Relaxed structures: amorphous SiO2/HfO2 with an oxide layer of 75% Ga and 25% Lu

Each slab has the added oxide between SiO2 below and HfO2 above. Learned potentials melted, quenched and relaxed it. DFT then relaxed only its middle, for up to 12 steps.

A slab (Ga6Hf24Lu2O108Si24), relaxed in r2SCAN:
164
Lattice="10.5 0 0 0 10.5 0 0 0 29" pbc="T T F"
O 5.556 5.339 5.439
O 2.915 6.08 5.466
O 3.831 10.454 5.479
O 4.749 7.971 5.56
O 6.627 9.704 5.583
O 1.243 9.675 5.714
Si 4.431 6.442 5.945
O 7.293 3.114 5.992
O 9.223 9.119 5.981
Si 5.069 9.499 6.019
O 1.045 4.351 6.1
O 0.517 7.113 6.098
Si 2.395 0.167 6.277
O 1.891 1.73 6.332
O 9.864 2.401 6.403
Si 6.113 4.17 6.438
Si 1.555 5.878 6.356
Si 0.204 8.68 6.49
Si 7.862 9.688 6.659
Si 0.844 2.901 6.836
O 4.822 3.277 6.91
Si 8.362 2.306 6.969
O 8.015 0.734 7.148
O 4.457 6.346 7.559
O 5.171 9.845 7.618
O 6.718 4.893 7.777
O 2.683 10.059 7.764
O 1.917 5.953 7.937
O 7.599 8.615 7.874
O 0.293 8.938 8.097
O 8.348 3.036 8.44
O 0.941 3.118 8.45
Si 4.509 2.993 8.49
Si 3.371 5.82 8.622
Si 4.021 10.445 8.599
O 3.85 1.557 8.689
Si 7.117 3.914 9.02
O 3.652 4.265 9.039
O 5.887 2.916 9.325
Si 7.749 8.694 9.468
Si 0.147 8.893 9.695
O 7.674 7.121 9.763
Si 0.573 3.126 10.045
O 9.135 9.34 9.981
O 4.066 9.8 10.05
O 3.626 6.57 10.056
O 0.302 7.358 10.236
O 6.712 9.576 10.319
O 7.476 4.615 10.387
O 1.077 10.018 10.397
O 9.749 2.34 10.486
O 0.464 4.7 10.591
O 1.77 2.19 10.721
Si 7.433 6.111 10.96
Si 10.463 6.115 11.232
Si 1.517 0.731 11.397
O 5.931 6.369 11.538
Si 4.317 6.673 11.531
Si 4.095 9.755 11.667
O 8.873 6.09 11.796
Si 6.979 9.876 11.924
Ga 9.209 1.817 12.128
O 3.95 8.181 12.086
O 2.845 0.168 12.155
O 7.917 0.599 12.294
O 5.446 10.269 12.376
O 7.531 8.463 12.51
O 0.424 0.968 12.614
O 0.728 6.447 12.621
O 3.677 5.753 12.707
O 8.746 3.215 13.171
O 0.157 8.932 13.656
Si 0.396 7.38 13.934
Ga 7.768 7.493 13.999
Ga 0.792 0.013 14.237
Ga 3.194 6.623 14.187
O 7.146 5.748 14.37
Hf 9.039 4.576 14.453
O 9.472 6.79 14.531
O 1.663 7.133 14.894
O 0.35 4.109 15.048
O 2.378 0.209 15.088
O 6.797 8.32 15.248
O 10.396 1.089 15.425
O 4.395 6.876 15.49
O 5.189 0.244 15.588
Ga 5.788 5.619 15.581
O 5.177 3.888 15.745
Ga 0.915 2.611 15.85
O 7.621 0.188 15.973
Lu 6.606 2.172 15.966
O 8.236 3.68 16.034
Si 6.361 9.652 15.988
Hf 3.432 0.534 16.635
O 2.654 2.566 16.552
Lu 9.381 0.441 17.292
O 5.674 8.977 17.366
O 3.002 9.133 17.353
O 2.868 5.661 17.488
O 5.437 5.742 17.492
O 0.154 9.015 17.486
O 5.082 2.085 17.596
O 0.014 2.508 17.552
Hf 3.994 3.937 17.564
O 8.06 5.916 17.599
O 0.002 5.711 17.738
Hf 3.973 7.402 17.681
O 7.835 1.94 17.905
Hf 9.125 4.107 17.918
Hf 9.274 7.521 18.169
O 8.232 9.355 18.196
O 2.417 0.679 18.562
Hf 1.482 9.27 18.925
O 2.504 3.77 19.071
Hf 1.47 5.643 19.072
Hf 6.659 5.75 19.132
Hf 1.22 2.198 19.176
Hf 6.373 2.281 19.18
O 2.517 7.463 19.168
Hf 6.572 9.075 19.197
O 7.71 4.017 19.332
O 0.046 0.449 19.55
O 5.172 3.997 19.465
O 5.205 7.46 19.48
O 5.697 0.401 19.638
O 10.473 3.96 19.641
O 7.786 7.388 19.599
O 0.063 7.483 19.653
O 1.203 2.199 21.261
O 6.453 2.199 21.259
O 1.204 5.699 21.263
O 6.454 5.7 21.261
O 1.207 9.193 21.266
O 6.455 9.196 21.262
O 3.926 2.207 21.455
O 9.175 2.197 21.453
O 3.925 5.709 21.457
O 9.177 5.702 21.457
O 3.926 9.204 21.456
O 9.178 9.198 21.456
Hf 10.292 0.449 21.744
Hf 5.041 0.454 21.742
Hf 10.291 3.95 21.744
Hf 5.041 3.957 21.743
Hf 5.044 7.456 21.745
Hf 10.295 7.45 21.748
Hf 2.456 2.205 22.845
Hf 7.704 2.198 22.843
Hf 2.456 5.705 22.849
Hf 7.706 5.699 22.846
Hf 2.458 9.203 22.85
Hf 7.707 9.198 22.846
O 1.16 0.455 23.218
O 6.409 0.453 23.218
O 1.16 3.955 23.219
O 6.41 3.953 23.217
O 1.165 7.449 23.224
O 6.414 7.45 23.219
O 8.851 0.448 23.268
O 3.602 0.456 23.267
O 8.851 3.947 23.267
O 3.602 3.956 23.269
O 3.608 7.457 23.276
O 8.856 7.45 23.274

A slab (Ga6Hf24Lu2O108Si24), relaxed in r2SCAN:
164
Lattice="10.5 0 0 0 10.5 0 0 0 29" pbc="T T F"
O 7.792 6.409 5.481
O 9.318 0.576 5.595
O 6.5 4.325 5.634
O 5.131 6.697 5.589
O 0.735 9.336 5.619
O 4.4 3.028 5.671
O 9.634 3.344 5.765
O 7.236 1.981 5.92
O 1.735 3.892 5.856
O 2.828 7.731 5.878
O 10.344 5.91 5.972
Si 6.416 5.857 6.056
Si 5.953 2.95 6.236
O 9.013 8.357 6.235
Si 8.843 1.992 6.255
Si 9.833 9.723 6.331
Si 0.259 4.372 6.376
Si 9.035 6.769 6.437
Si 2.049 9.017 6.476
Si 3.193 3.701 6.585
O 2.794 10.474 6.584
Si 3.943 6.858 6.692
O 3.531 5.275 7.066
O 3.059 2.506 7.707
O 6.294 5.914 7.685
O 9.304 1.963 7.824
O 5.747 2.725 7.825
Si 2.815 0.906 7.936
O 4.352 7.884 7.928
O 9.842 10.011 7.931
O 0.318 4.396 8.003
O 8.743 6.346 8.009
O 1.593 8.544 7.959
O 1.346 0.961 8.627
Si 10.226 0.905 8.658
O 3.918 0.04 8.822
Si 7.461 5.685 8.787
O 2.244 6.005 9.014
O 7.516 4.09 9.104
Si 1.728 7.554 9.226
Si 4.138 8.93 9.192
Si 6.169 3.19 9.344
Si 0.727 5.376 9.264
O 0.225 6.978 9.59
O 8.033 9.079 9.849
O 5.117 4.136 10.119
O 7.147 6.583 10.069
O 2.846 8.39 10.082
O 5.479 8.789 10.06
O 9.682 0.775 10.166
O 6.458 1.941 10.347
Si 6.884 8.119 10.483
O 0.516 4.546 10.634
Si 8.884 10.045 10.828
O 2.937 4.563 11.367
Si 4.518 4.745 11.519
O 4.916 6.305 11.719
O 7.705 0.193 11.814
Si 6.43 1.26 11.816
O 9.754 9.177 11.843
Si 1.476 4.911 11.934
O 6.998 8.121 12.118
O 5.039 0.559 12.205
O 1.271 6.405 12.414
O 4.98 3.957 12.856
O 6.991 2.195 13.046
O 2.159 1.323 13.087
Ga 5.843 7.043 13.05
Ga 3.575 0.183 13.213
O 1.223 3.853 13.162
Lu 0.606 8.184 13.214
O 2.762 9.036 13.392
Lu 8.247 9.294 13.596
Si 1.802 2.599 13.965
O 9.164 7.355 13.961
O 10.133 10.034 14.265
O 6.633 5.951 14.384
O 5.371 8.326 14.359
O 3.766 6.138 14.462
Si 7.031 1.737 14.592
Hf 5.029 4.689 14.735
O 6.823 0.158 14.793
O 3.189 2.939 14.852
Hf 3.357 7.962 14.962
O 4.064 0.366 15.097
O 0.618 2.34 15.121
O 8.537 2.076 15.18
O 5.692 2.485 15.257
O 10.156 5.3 15.307
O 1.448 7.636 15.337
Ga 10.084 0.81 15.453
Hf 8.309 6.549 15.527
Si 4.167 1.874 15.649
Ga 9.657 3.588 15.742
O 8.026 8.723 15.743
Hf 6.034 9.098 16.102
O 8.015 4.58 16.291
Ga 0.729 6.344 16.337
O 4.653 4.559 16.644
O 4.073 8.522 16.868
O 10.032 0.207 17.203
O 3.919 1.994 17.239
O 6.798 7.316 17.161
O 9.779 7.439 17.204
O 9.833 2.943 17.508
Hf 8.692 9.217 17.744
O 6.793 10.036 17.686
O 6.715 2.36 17.807
O 1.089 5.62 17.943
Ga 5.182 3.542 17.995
Hf 8.079 3.917 18.192
O 2.218 10.337 18.518
O 6.29 4.851 18.779
Hf 3.428 8.78 18.834
Hf 10.15 1.519 18.948
Hf 3.205 1.404 19.111
O 8.735 5.541 19.101
Hf 6.8 6.721 19.089
Hf 10.441 6.691 19.09
Hf 6.601 0.911 19.186
O 8.588 0.157 19.258
O 4.723 10.44 19.273
O 1.457 2.357 19.528
O 5.112 7.779 19.548
O 1.601 7.923 19.527
O 8.544 8.014 19.459
O 4.938 2.566 19.596
O 8.598 2.625 19.672
O 3.295 1.378 21.238
O 6.796 1.379 21.24
O 10.298 1.377 21.238
O 3.298 6.63 21.23
O 6.799 6.63 21.232
O 10.297 6.629 21.23
O 3.294 3.904 21.425
O 6.796 3.905 21.428
O 10.298 3.904 21.428
O 3.302 9.157 21.427
O 6.801 9.158 21.424
O 10.297 9.156 21.428
Hf 1.546 2.787 21.72
Hf 5.045 2.79 21.718
Hf 8.546 2.789 21.719
Hf 1.55 8.041 21.711
Hf 5.051 8.041 21.711
Hf 8.548 8.04 21.714
Hf 3.3 0.124 22.821
Hf 6.799 0.125 22.822
Hf 10.298 0.124 22.822
Hf 3.296 5.377 22.814
Hf 6.797 5.377 22.816
Hf 10.299 5.376 22.816
O 1.545 1.417 23.196
O 5.043 1.421 23.194
O 8.549 1.419 23.194
O 1.548 4.227 23.245
O 5.045 4.231 23.24
O 8.546 4.229 23.243
O 1.546 6.67 23.183
O 5.048 6.672 23.185
O 8.55 6.67 23.188
O 1.55 9.475 23.241
O 5.052 9.478 23.243
O 8.546 9.476 23.246

A slab (Ga6Hf24Lu2O108Si24), relaxed in r2SCAN:
164
Lattice="10.5 0 0 0 10.5 0 0 0 29" pbc="T T F"
O 3.676 7.601 5.397
O 3.082 10.198 5.531
O 5.307 5.463 5.613
O 2.122 2.226 5.694
O 2.661 4.949 5.688
O 0.123 4.007 5.889
O 5.762 9.239 5.904
Si 3.829 6.07 5.994
O 0.396 0.261 6.122
O 7.866 4.524 6.146
O 7.292 7.121 6.138
Si 4.127 9.036 6.076
O 8.884 2.026 6.247
O 8.358 9.813 6.201
Si 1.979 0.696 6.27
Si 1.704 3.715 6.25
Si 6.698 5.622 6.493
Si 9.169 3.607 6.571
Si 7.172 8.71 6.57
Si 9.377 0.523 6.699
O 3.804 6.419 7.577
O 4.008 9.13 7.693
O 2.336 0.606 7.865
O 1.901 3.538 7.853
O 6.119 5.39 8.045
O 9.402 3.874 8.156
O 7.287 8.563 8.204
O 9.405 0.626 8.326
O 8.967 6.445 8.44
Si 3.455 10.267 8.688
Si 4.685 5.792 8.768
O 9.781 8.655 9.02
Si 9.754 5.168 9.061
O 0.86 5.498 9.114
Si 8.414 7.812 9.115
O 4.608 0.813 9.211
Si 1.982 4.289 9.248
O 3.576 4.657 9.319
Si 9.885 10.142 9.601
O 6.63 2.946 9.816
O 4.782 6.685 10.118
O 3.149 9.541 10.063
Si 5.455 1.794 10.308
O 1.318 3.326 10.349
O 8.855 4.826 10.389
O 0.778 10.036 10.449
O 7.787 7.641 10.581
Si 7.883 3.543 10.74
O 8.808 10.049 10.903
O 8.995 2.362 10.965
Si 2.024 9.078 11.083
O 4.447 2.747 11.195
O 2.353 7.456 11.157
O 6.266 0.869 11.304
Si 3.803 6.696 11.46
Si 8.356 8.63 11.703
Ga 0.488 2.699 11.801
O 3.479 5.159 11.961
O 7.19 3.941 12.201
Si 3.65 3.575 12.307
Lu 7.99 0.98 12.377
O 9.662 7.985 12.377
O 2.276 2.678 12.575
O 4.661 7.469 12.591
O 2.168 9.577 12.601
O 7.28 9.161 12.759
O 10.102 1.886 13.131
O 8.562 5.831 13.428
O 4.601 10.412 13.399
Si 7.398 4.707 13.671
Si 9.688 6.968 13.671
O 0.711 6.421 13.754
Hf 5.545 8.73 13.835
O 4.114 3.523 13.946
Si 3.093 9.999 13.861
O 6.08 5.439 14.296
O 8.271 0.64 14.524
O 2.185 0.676 14.539
Ga 2.476 2.664 14.508
O 1.145 3.926 14.54
Ga 9.183 2.301 14.673
O 7.895 3.537 14.661
O 3.539 8.805 14.902
Si 1.319 5.46 14.966
O 9.296 7.876 14.953
Ga 4.577 4.971 15.244
O 2.897 5.806 15.281
O 6.737 8.76 15.481
Ga 8.472 9.601 15.502
O 10.196 2.239 16.136
O 0.186 5.758 16.124
O 10.396 9.629 16.207
Hf 1.097 0.711 16.3
O 2.698 2.302 16.327
Hf 10.277 7.564 16.904
O 4.752 4.566 17.122
Lu 3.474 8.252 17.077
O 5.264 7.034 17.217
O 8.159 9.897 17.378
O 2.247 10.066 17.4
O 8.368 7.165 17.458
O 1.645 7.35 17.527
O 8.452 4.402 17.648
O 5.094 9.685 17.628
Hf 6.693 8.378 17.679
Hf 3.464 3.186 17.949
Hf 10.254 3.38 17.893
O 1.644 4.277 17.886
O 5.612 2.154 18.23
O 0.649 1.544 18.273
Ga 7.115 3.19 18.3
O 8.578 2.094 18.676
Hf 5.084 5.837 18.965
O 10.293 6.839 18.994
Hf 8.704 0.199 19.11
Hf 1.67 5.94 19.098
Hf 8.491 5.898 19.118
Hf 4.998 0.412 19.156
O 3.282 1.592 19.169
O 3.458 6.928 19.154
Hf 1.769 0.18 19.251
O 6.735 7.051 19.344
O 3.533 4.428 19.611
O 6.762 4.468 19.6
O 10.406 9.769 19.617
O 6.882 9.885 19.589
O 10.251 4.394 19.659
O 3.44 9.624 19.718
O 1.625 0.408 21.289
O 5.125 0.411 21.284
O 8.616 0.41 21.286
O 1.627 5.66 21.294
O 5.129 5.662 21.296
O 8.618 5.661 21.297
O 1.629 3.131 21.483
O 5.126 3.134 21.488
O 8.624 3.134 21.485
O 1.628 8.381 21.485
O 5.13 8.38 21.488
O 8.627 8.38 21.485
Hf 3.378 4.247 21.776
Hf 10.377 4.247 21.774
Hf 6.875 4.251 21.779
Hf 3.38 9.495 21.769
Hf 6.877 9.496 21.769
Hf 10.376 9.495 21.771
Hf 1.627 1.658 22.872
Hf 5.125 1.656 22.872
Hf 8.623 1.66 22.872
Hf 1.628 6.91 22.877
Hf 5.129 6.91 22.882
Hf 8.626 6.911 22.881
O 3.379 0.361 23.242
O 6.872 0.363 23.244
O 10.369 0.363 23.242
O 10.378 5.613 23.249
O 3.374 2.803 23.302
O 6.875 2.805 23.302
O 10.378 2.804 23.295
O 3.377 5.613 23.251
O 6.874 5.614 23.259
O 3.378 8.055 23.3
O 6.88 8.058 23.304
O 10.378 8.056 23.3

A slab (Ga6Hf24Lu2O108Si24), relaxed in r2SCAN:
164
Lattice="10.5 0 0 0 10.5 0 0 0 29" pbc="T T F"
O 2.317 4.683 5.441
O 4.77 3.497 5.634
O 10.159 4.002 5.603
O 4.715 6.122 5.711
O 7.372 3.883 5.993
Si 3.841 4.795 6.033
O 1.594 2.268 6.214
Si 1.159 3.825 6.229
O 6.919 7.622 6.245
O 6.469 1.469 6.466
Si 6.066 3.047 6.517
O 2.811 0.039 6.587
Si 8.874 3.632 6.555
O 8.157 9.908 6.587
Si 5.41 7.195 6.721
O 8.982 2.022 6.848
O 4.389 8.449 6.789
O 9.612 7.793 7.001
Si 7.846 0.887 7.144
Si 8.081 8.376 7.129
Si 2.26 1.358 7.363
Si 3.17 9.232 7.48
O 3.602 4.779 7.632
O 1.856 8.238 7.647
O 1.033 4.197 7.816
O 8.996 4.578 7.877
O 5.712 3.369 8.089
Si 0.318 7.854 8.122
O 3.384 2.216 8.175
O 5.585 6.609 8.236
O 1.217 0.791 8.466
Si 4.162 3.597 8.575
O 7.768 0.681 8.729
Si 10.361 4.846 8.73
O 7.567 8.204 8.688
O 0.245 6.421 8.896
O 3.718 9.927 8.856
O 10.392 9.069 9.098
Si 0.416 0.105 9.646
Si 6.383 7.266 9.589
O 5.53 0.758 10.067
O 9.938 1.288 10.099
O 4.118 3.932 10.119
Si 7.098 1.089 10.168
O 10.22 4.199 10.182
O 5.709 8.702 10.167
Si 4.643 9.922 10.173
O 5.468 6.239 10.58
O 7.172 2.559 10.846
O 7.811 7.209 10.808
O 1.245 10.042 10.895
Lu 9.998 7.49 11.132
Ga 10.401 2.698 11.225
Si 4.628 5.043 11.214
O 7.721 0.12 11.393
O 3.751 9.953 11.504
Ga 7.255 8.694 11.769
O 3.209 5.417 11.929
O 0.639 6.143 12.129
O 5.645 4.298 12.234
Si 2.268 10.038 12.169
Si 6.469 2.917 12.329
O 9.255 9.07 12.319
O 1.239 3.518 12.374
O 10.009 1.376 12.615
Si 1.764 5.111 12.641
Si 8.907 0.161 12.685
O 5.822 8.47 12.738
O 5.455 1.787 12.865
O 2.269 0.94 12.998
O 1.883 8.724 12.983
O 7.782 3.037 13.271
Ga 1.052 2.264 13.938
O 8.175 0.094 14.072
O 2.06 5.454 14.243
Hf 4.2 1.209 14.328
Si 5.666 8.495 14.342
O 10.159 3.411 14.54
O 2.829 2.746 14.691
Si 8.55 3.42 14.668
Lu 2.262 7.698 14.735
O 5.592 10.098 14.749
O 4.301 7.8 14.792
O 7.09 7.899 14.868
O 7.868 4.787 15.161
O 2.993 10.337 15.271
Ga 7.052 0.604 15.423
O 0.658 1.227 15.582
Ga 2.913 4.349 15.563
O 8.278 2.148 15.742
O 5.444 1.878 15.766
O 0.766 9.028 15.807
Hf 8.168 6.63 15.88
O 10.107 5.981 15.971
Si 1.578 10.42 15.978
O 4.394 5.194 16.089
Ga 9.811 1.825 16.801
O 1.922 4.131 17.173
O 7.026 0.246 17.277
O 8.974 7.888 17.341
O 6.859 6.543 17.397
Hf 0.304 5.306 17.618
O 1.741 10.449 17.591
O 6.898 3.696 17.669
Hf 5.408 5.143 17.733
O 1.362 7.144 17.688
Hf 5.828 1.904 17.768
O 9.632 0.316 17.87
O 9.791 3.309 17.91
Hf 0.149 8.917 17.982
O 4.411 3.319 18.164
O 3.863 8.694 18.77
O 4.637 0.855 18.872
O 3.986 5.631 19.038
O 9.276 5.591 18.952
Hf 2.707 3.677 19.102
Hf 7.955 7.222 19.084
Hf 7.99 10.384 19.084
Hf 8.185 3.844 19.156
Hf 2.754 7.189 19.178
Hf 2.984 10.459 19.186
O 7.255 1.853 19.483
O 9.314 8.844 19.525
O 1.909 1.904 19.581
O 1.464 5.266 19.596
O 6.771 8.842 19.582
O 6.82 5.373 19.66
O 1.448 8.885 19.66
O 2.764 0.113 21.261
O 8.016 0.106 21.268
O 2.763 3.615 21.265
O 8.013 3.612 21.268
O 2.758 7.122 21.263
O 8.01 7.111 21.267
O 0.239 0.114 21.456
O 5.49 0.113 21.461
O 0.237 3.615 21.456
O 5.49 3.613 21.462
O 0.234 7.115 21.456
O 5.485 7.113 21.459
Hf 1.355 1.864 21.746
Hf 1.351 5.367 21.747
Hf 1.354 8.865 21.745
Hf 6.605 1.862 21.754
Hf 6.602 5.365 21.753
Hf 6.603 8.863 21.752
Hf 4.018 0.112 22.846
Hf 9.273 0.11 22.848
Hf 4.018 3.612 22.849
Hf 9.27 3.612 22.849
Hf 4.015 7.114 22.847
Hf 9.268 7.113 22.849
O 2.726 1.865 23.218
O 7.979 1.865 23.224
O 2.723 5.369 23.218
O 7.976 5.365 23.223
O 2.725 8.869 23.218
O 7.976 8.862 23.225
O 5.166 1.862 23.275
O 10.419 1.862 23.269
O 5.163 5.364 23.275
O 10.416 5.364 23.272
O 5.166 8.861 23.274
O 10.418 8.863 23.272

A slab (Ga6Hf24Lu2O108Si24), relaxed in r2SCAN:
164
Lattice="10.5 0 0 0 10.5 0 0 0 29" pbc="T T F"
O 1.498 8.148 5.291
O 4.139 8.991 5.42
O 9.318 9.075 5.392
O 3.448 6.298 5.71
O 6.758 9.815 5.66
Si 2.994 7.885 5.894
Si 0.307 8.926 6.082
O 0.81 10.486 6.185
Si 5.265 9.789 6.346
Si 8.231 9.89 6.319
O 5.073 0.924 6.521
O 8.931 0.849 6.71
O 4.364 3.748 6.751
O 0.397 2.699 6.963
Si 3.603 5.219 6.971
Si 0.012 1.104 7.073
Si 4.455 2.186 7.358
O 2.082 4.79 7.402
O 2.825 8.132 7.501
O 10.45 8.149 7.5
O 2.952 1.601 7.556
O 5.263 8.869 7.724
O 8.076 9.159 7.752
Si 1.056 3.74 8.071
O 4.382 6.175 8.079
O 8.307 6.559 8.171
Si 9.045 8.014 8.329
Si 4.171 7.804 8.36
O 0.596 0.721 8.571
O 5.297 2.321 8.757
Si 2.056 1.378 8.889
O 6.665 4.502 8.872
O 10.365 4.466 8.878
O 1.778 2.922 9.309
Si 7.633 5.697 9.47
Si 5.817 3.445 9.787
O 2.996 0.589 9.898
O 4.047 8.194 9.892
O 9.35 8.381 9.852
O 4.512 4.109 10.526
Si 10.085 4.247 10.485
O 8.657 5.006 10.536
O 6.783 6.64 10.541
O 6.719 2.794 10.96
O 9.284 0.244 11.25
O 10.035 2.745 11.187
O 0.712 5.113 11.239
Si 9.034 9.154 11.224
Si 3.787 8.484 11.442
Si 2.866 0.792 11.495
O 7.486 8.909 11.622
O 1.284 0.713 11.748
O 2.281 7.962 11.716
Si 6.667 7.535 11.902
Si 10.288 1.307 11.956
O 3.357 2.214 12.021
Si 3.984 3.722 12.022
O 3.758 10.03 12.014
O 5.087 7.857 12.197
O 10.043 8.4 12.234
Si 6.521 2.595 12.586
O 2.944 4.815 12.573
Si 1.345 5.1 12.739
Si 1.011 8.03 12.747
O 6.104 1.042 12.77
O 5.274 3.611 12.993
O 7.284 6.997 13.336
O 7.775 3.045 13.449
O 1.011 6.554 13.396
O 10.136 1.26 13.597
O 0.638 3.999 13.614
O 1.335 9.165 13.857
Ga 5.529 10.464 14.04
Lu 9.547 3.162 14.474
O 3.524 6.979 14.747
O 6.651 9.201 14.735
Si 7.215 7.702 14.834
O 3.896 10.02 14.804
Ga 2.776 8.566 14.897
Lu 0.457 0.206 15.424
O 5.662 1.065 15.637
O 6.251 6.695 15.732
O 8.579 7.764 15.754
O 2.335 4.407 15.861
O 2.159 1.399 16.02
O 8.571 4.343 15.988
Ga 6.941 5.051 16.044
Hf 3.772 5.66 16.129
O 5.333 4.226 16.217
O 8.891 10.467 16.199
Ga 3.881 0.695 16.273
O 1.73 9.056 16.306
Ga 7.22 0.619 16.417
O 10.343 2.439 16.596
Hf 1.861 3.071 17.194
Hf 9.032 8.69 17.463
O 3.192 7.014 17.604
O 3.959 2.039 17.667
O 7.234 2.097 17.689
Hf 9.074 3.543 17.838
O 3.898 9.902 17.938
O 6.976 9.898 17.907
O 7.17 4.726 18.034
O 0.197 10.028 17.987
O 0.362 4.447 18.069
O 3.647 4.515 18.113
O 0.097 7.457 18.12
Hf 5.409 3.467 18.218
Hf 1.847 8.617 18.244
Ga 5.472 8.946 18.549
O 7.979 7.591 18.711
O 1.828 1.953 19.086
O 5.364 7.257 19.188
O 9.136 2.103 19.349
Hf 3.676 0.923 19.448
Hf 0.193 0.786 19.525
Hf 7.299 0.887 19.49
Hf 0.389 5.916 19.482
Hf 3.593 6.036 19.456
Hf 7.133 6.085 19.535
O 5.495 2.031 19.688
O 1.999 7.293 19.811
O 5.429 4.803 19.946
O 8.985 5.053 19.893
O 2.029 10.042 19.922
O 5.483 10.074 20.02
O 8.897 10.128 19.983
O 1.984 4.806 20.06
O 0.221 0.761 21.625
O 3.706 0.753 21.619
O 7.226 0.755 21.624
O 0.222 6.01 21.62
O 3.722 6.006 21.623
O 7.204 6.009 21.625
O 0.216 3.487 21.822
O 3.715 3.477 21.806
O 7.21 3.483 21.812
O 0.221 8.733 21.812
O 3.719 8.729 21.814
O 7.222 8.733 21.822
Hf 1.969 4.6 22.103
Hf 5.461 4.602 22.107
Hf 8.963 4.598 22.105
Hf 5.468 9.844 22.104
Hf 1.969 9.851 22.105
Hf 8.972 9.852 22.111
Hf 0.217 2.014 23.208
Hf 3.713 2.013 23.201
Hf 7.213 2.016 23.203
Hf 0.221 7.266 23.203
Hf 3.718 7.262 23.207
Hf 7.217 7.262 23.209
O 1.965 0.722 23.58
O 5.463 0.722 23.567
O 8.971 0.724 23.582
O 1.97 3.164 23.631
O 5.46 3.163 23.631
O 8.959 3.163 23.63
O 1.97 5.973 23.574
O 5.463 5.97 23.585
O 8.966 5.973 23.571
O 1.968 8.415 23.633
O 5.467 8.412 23.634
O 8.973 8.412 23.634

A slab (Ga6Hf24Lu2O108Si24), relaxed in r2SCAN:
164
Lattice="10.5 0 0 0 10.5 0 0 0 29" pbc="T T F"
O 9.98 6.447 5.37
O 8.835 9.25 5.39
O 1.002 4.284 5.716
O 8.344 1.584 5.797
Si 9.176 7.733 6.008
O 3.7 4.014 6.133
O 8.813 4.104 6.111
O 4.013 0.08 6.171
O 2.123 1.965 6.237
Si 10.143 5.045 6.21
O 7.734 7.048 6.2
O 5.351 8.254 6.164
Si 8.335 0.041 6.319
O 6.27 3.27 6.382
Si 2.203 3.553 6.542
Si 7.845 2.907 6.632
O 1.362 9.98 6.595
O 6.756 10.362 6.659
Si 2.582 0.539 6.824
O 5.545 5.747 6.752
Si 5.262 9.753 6.788
Si 5.084 4.227 6.95
Si 6.294 7.138 6.881
O 10.095 8.07 7.305
O 9.394 0.018 7.574
Si 0.196 9.522 7.66
O 10.331 5.324 7.812
O 1.98 3.914 8.13
O 7.871 2.614 8.247
O 2.798 0.661 8.423
O 6.611 7.559 8.429
O 4.989 9.603 8.375
O 4.756 4.007 8.519
Si 0.583 4.335 8.859
O 10.26 2.956 9.032
O 0.914 9.46 9.109
Si 5.952 8.724 9.352
Si 8.736 2.74 9.585
Si 2.103 10.42 9.687
O 6.98 9.748 10.038
Si 4.788 4.129 10.113
O 0.877 5.127 10.241
O 8.386 4.125 10.335
O 5.058 7.914 10.423
O 8.358 1.488 10.521
O 5.969 5.111 10.613
O 3.106 9.589 10.643
O 1.569 1.072 10.679
O 3.394 4.671 10.663
O 5.016 2.697 10.819
O 2.535 7.109 10.979
Si 2.153 5.554 11.14
Si 7.487 0.281 11.197
Si 3.69 8.204 11.213
Si 7.411 4.967 11.306
O 8.095 6.35 11.779
O 6.171 0.825 12.044
Si 1.921 1.344 12.221
O 8.403 9.985 12.211
Si 5.032 1.951 12.253
O 1.232 2.763 12.531
O 3.52 1.363 12.581
O 1.887 5.285 12.716
O 7.449 4.173 12.774
O 4.123 8.265 12.778
O 1.269 0.175 13.14
Ga 8.85 5.607 13.326
O 9.825 7.193 13.475
O 5.217 2.898 13.58
Si 1.346 4.01 13.561
O 5.572 6.128 13.582
Lu 8.399 8.789 13.811
Si 5.121 7.612 13.876
O 10.296 4.45 13.961
Ga 6.178 4.481 14.182
O 6.33 8.631 14.366
Si 0.902 10.251 14.639
O 2.186 3.572 14.834
O 1.387 8.7 14.917
O 9.77 10.171 14.873
O 8.02 5.159 15.099
Ga 0.107 7.31 15.091
O 8.832 2.204 15.248
O 4.326 7.789 15.31
Lu 3.866 2.401 15.367
O 4.792 0.464 15.544
Ga 9.36 3.855 15.477
O 1.615 0.667 15.736
O 5.12 4.265 15.77
O 1.488 6.358 15.812
O 8.958 7.601 15.902
Ga 2.684 7.798 16.025
Hf 5.432 9.391 16.25
Hf 8.992 0.772 16.506
O 7.297 10.098 16.812
O 10.09 4.696 16.991
Ga 5.494 5.282 17.245
Hf 8.587 6.166 17.235
O 6.445 7.005 17.278
O 3.112 9.201 17.262
O 3.206 1.848 17.48
O 10.434 1.85 17.538
O 7.305 1.957 17.629
O 7.23 4.684 17.649
O 3.275 6.59 17.572
O 10.294 9.901 17.609
Hf 1.658 0.36 17.785
Hf 1.399 5.722 17.8
O 10.435 7.08 17.921
O 5.436 9.378 18.517
O 4.952 4.155 18.704
Hf 6.884 0.388 18.807
O 1.726 4.01 18.814
Hf 3.512 2.828 19.119
Hf 10.448 2.957 19.139
Hf 7.122 3.326 19.104
Hf 6.694 7.833 19.135
Hf 3.257 8.022 19.088
Hf 10.129 8.607 19.142
O 8.45 6.848 19.349
O 1.595 9.326 19.294
O 8.164 9.368 19.289
O 8.895 4.1 19.45
O 1.631 1.548 19.591
O 5.277 1.585 19.59
O 1.777 6.713 19.616
O 8.462 1.53 19.69
O 4.995 6.94 19.686
O 3.34 2.751 21.247
O 6.845 2.756 21.25
O 10.342 2.753 21.244
O 3.355 8.005 21.255
O 6.851 8.007 21.26
O 10.346 8.002 21.257
O 3.346 0.229 21.445
O 10.347 0.228 21.439
O 3.346 5.482 21.442
O 6.846 5.483 21.45
O 10.347 5.481 21.443
O 6.847 0.233 21.451
Hf 1.596 1.347 21.729
Hf 5.096 1.347 21.736
Hf 8.598 1.348 21.732
Hf 1.597 6.598 21.737
Hf 5.098 6.599 21.741
Hf 8.598 6.601 21.742
Hf 3.343 4.012 22.829
Hf 6.845 4.012 22.834
Hf 10.344 4.011 22.827
Hf 3.348 9.264 22.836
Hf 6.848 9.265 22.841
Hf 10.349 9.265 22.834
O 1.593 2.722 23.198
O 5.094 2.722 23.203
O 8.595 2.723 23.201
O 1.6 7.973 23.206
O 5.098 7.975 23.211
O 8.598 7.974 23.214
O 1.595 5.162 23.258
O 5.092 5.161 23.265
O 8.597 5.162 23.262
O 1.595 10.415 23.26
O 5.095 10.415 23.265
O 8.602 10.416 23.262
